Relaxed structures: P63/mmc Zr(0001) on P6/mmm LaCu2(0001)

7 cells of Zr(0001) on 4 of LaCu2(0001), with [1-540] along [11-20]; the film is strained by +0.1% and +0.1% in the plane and +0.0% along its normal. The learned potential PET-MAD placed the film on the substrate, for up to three pairs of terminations. DFT then relaxed up to 6 Å on each side of the interface, with the rest of the substrate held and the rest of the film rigid, and the same atoms of each slab alone.

The strained slab of P63/mmc Zr(0001) alone (Zr35), relaxed in r2SCAN+rVV10:
35
Lattice="8.5666 0 0 -4.2833 7.4189 0 0 0 24" pbc="T T F"
Zr 5.754 0.517 6.96
Zr 0.246 1.577 6.96
Zr 3.306 2.636 6.96
Zr 6.367 3.696 6.96
Zr 0.858 4.757 6.96
Zr 3.917 5.816 6.96
Zr -1.59 6.876 6.96
Zr 3.981 0.895 9.372
Zr 7.041 1.955 9.371
Zr 1.533 3.015 9.371
Zr 4.593 4.075 9.37
Zr -0.914 5.135 9.371
Zr 2.145 6.194 9.371
Zr -3.363 7.254 9.371
Zr 5.811 0.523 12
Zr 0.304 1.583 12
Zr 3.364 2.642 12
Zr 6.423 3.702 12
Zr 0.916 4.762 12
Zr 3.976 5.822 12
Zr -1.532 6.882 12
Zr 3.974 0.876 14.606
Zr 7.034 1.936 14.606
Zr 1.527 2.996 14.606
Zr 4.586 4.056 14.606
Zr -0.921 5.116 14.606
Zr 2.139 6.176 14.606
Zr -3.369 7.235 14.606
Zr 5.806 0.518 17.033
Zr 0.299 1.578 17.033
Zr 3.358 2.638 17.033
Zr 6.418 3.698 17.033
Zr 0.91 4.758 17.033
Zr 3.97 5.818 17.033
Zr -1.537 6.877 17.033

The interface (Cu24La12Zr35), relaxed in r2SCAN+rVV10:
71
Lattice="8.5666 0 0 -4.2833 7.4189 0 0 0 35.84" pbc="T T F"
Cu 2.147 1.245 6.799
Cu 6.431 1.245 6.799
Cu 0.005 2.481 6.797
Cu 4.288 2.481 6.797
Cu 0.006 4.955 6.799
Cu 4.289 4.955 6.799
Cu -2.137 6.191 6.797
Cu 2.147 6.191 6.797
La 0.006 0.005 8.556
La 4.289 0.005 8.556
La -2.136 3.714 8.556
La 2.148 3.714 8.556
Cu 2.143 1.24 10.479
Cu 6.426 1.24 10.479
Cu -0.001 2.476 10.481
Cu 4.282 2.476 10.481
Cu 0.001 4.949 10.479
Cu 4.284 4.949 10.479
Cu -2.143 6.186 10.481
Cu 2.141 6.186 10.481
La 4.293 0.021 12.355
La -2.126 3.704 12.363
La 2.139 3.728 12.385
La 4.253 7.403 12.364
Cu 2.14 1.244 14.193
Cu 4.28 4.948 14.245
Cu 0.005 4.952 14.214
Cu -2.14 6.188 14.159
Cu 6.428 1.243 14.344
Cu 0 2.465 14.255
Cu 4.293 2.481 14.27
Cu 2.132 6.19 14.301
La 4.24 0.013 16.098
La 2.134 3.698 16.101
La -2.117 3.756 16.099
La -4.241 7.4 16.102
Zr 6.42 1.263 18.884
Zr 0.872 2.26 18.962
Zr 4.039 3.334 18.969
Zr 1.522 5.575 18.959
Zr 3.323 0.214 19.068
Zr -1.467 4.46 19.073
Zr 4.585 6.495 19.099
Zr 2.165 3.738 21.429
Zr 1.545 0.561 21.498
Zr 4.623 1.61 21.474
Zr -0.896 2.639 21.465
Zr 5.223 4.76 21.496
Zr -0.266 5.853 21.494
Zr 2.751 6.922 21.479
Zr 3.387 0.209 24.079
Zr 6.446 1.269 24.079
Zr 0.939 2.329 24.079
Zr 3.999 3.389 24.079
Zr -1.508 4.449 24.079
Zr 1.551 5.509 24.079
Zr 4.611 6.568 24.079
Zr 1.55 0.563 26.685
Zr 4.609 1.623 26.685
Zr -0.898 2.683 26.685
Zr 2.162 3.742 26.685
Zr 5.221 4.802 26.685
Zr -0.286 5.862 26.685
Zr 2.774 6.922 26.685
Zr 3.381 0.205 29.112
Zr 6.441 1.265 29.112
Zr 0.934 2.325 29.112
Zr 3.993 3.384 29.112
Zr -1.514 4.444 29.112
Zr 1.545 5.504 29.112
Zr 4.605 6.564 29.112
